Relaxed surfaces of AsY5Te4 (R-3m)

Miller indices refer to the conventional cell with roughly a = 4.3 Å, c = 52.4 Å. A slab's termination, or an adsorbate's site, needn't be the most stable one. Unless it was free, the lattice is the bulk crystal's, which may come from another functional.

A (1 0 -1 10) slab (4 As, 16 Te and 20 Y atoms), relaxed in r2SCAN+rVV10 with the first 20 atoms held:
40
Lattice="4.2523 0 0 0 21.6875 0 0 0 24.7435" pbc="T T F"
Y 2.126 15.594 10.686
Te 0 8.871 10.835
Y 2.126 11.059 10.822
Te 0 13.281 10.785
Te 0 0.069 10.922
Y 2.126 2.291 10.886
Te 0 4.479 10.873
Y 2.126 6.675 10.854
As 0 17.519 10.854
Y 2.126 19.443 11.022
Y 0 17.679 13.722
Te 2.126 15.366 13.821
Y 0 4.375 13.922
Te 2.126 6.563 13.909
Y 0 8.759 13.89
Te 2.126 10.956 13.871
Y 0 13.143 13.858
As 2.126 19.603 13.89
Te 2.126 2.153 13.958
Y 0 21.527 14.058
Te 2.126 2.363 7.584
Te 2.126 6.757 7.552
Te 2.126 11.189 7.557
As 2.126 15.463 7.738
Te 2.126 19.687 7.668
Y 0 8.953 7.947
Y 0 13.565 7.877
Y 0 0.208 8.035
Y 0 4.554 7.995
Y 0 17.393 8.1
Y 2.126 19.729 16.644
Y 2.126 10.88 16.748
Y 2.126 15.227 16.708
Y 2.126 6.481 16.796
Y 2.126 1.87 16.866
As 0 21.659 17.006
Te 0 17.435 17.075
Te 0 4.245 17.186
Te 0 8.677 17.191
Te 0 13.071 17.16

A (10-17) slab (4 As, 16 Te and 20 Y atoms), relaxed in r2SCAN+rVV10 with the first 15 atoms held:
40
Lattice="4.2523 0 0 -2.1262 19.8368 0 0 0 28.3207" pbc="T T F"
Y 0 0.281 11.89
Te 2.126 2.582 12.146
Y 0 4.783 12.45
Te 2.126 6.948 12.772
Y 0 9.121 13.089
Te 2.126 11.294 13.407
Y 0 13.458 13.728
Te 2.126 15.66 14.032
Y 0 17.961 14.288
As 0 0 14.749
Y 2.126 1.876 15.209
Te 0 4.177 15.465
Y 2.126 6.379 15.769
Te 0 8.543 16.091
Y 2.126 10.716 16.408
Y 0 14.842 8.005
As 2.126 16.685 8.08
Te 0 1.011 8.624
Y 0 18.554 8.747
Te 0 5.321 9.19
Y 2.126 3.117 9.304
Y 2.126 7.415 9.931
Te 0 9.651 9.855
Y 2.126 11.836 10.368
Te 0 14.023 10.816
Y 2.126 16.339 10.997
As 0 18.241 11.494
Te 0 12.872 16.62
Y 2.126 14.912 17.26
Te 0 17.193 17.274
Y 2.126 19.546 17.713
As 2.126 1.626 18.104
Y 0 3.498 18.311
Y 0 8.03 18.926
Te 2.126 5.775 18.976
Y 0 12.393 19.488
Te 2.126 10.135 19.637
Y 0 16.694 20.181
Te 2.126 14.409 20.408
Te 2.126 18.7 20.712
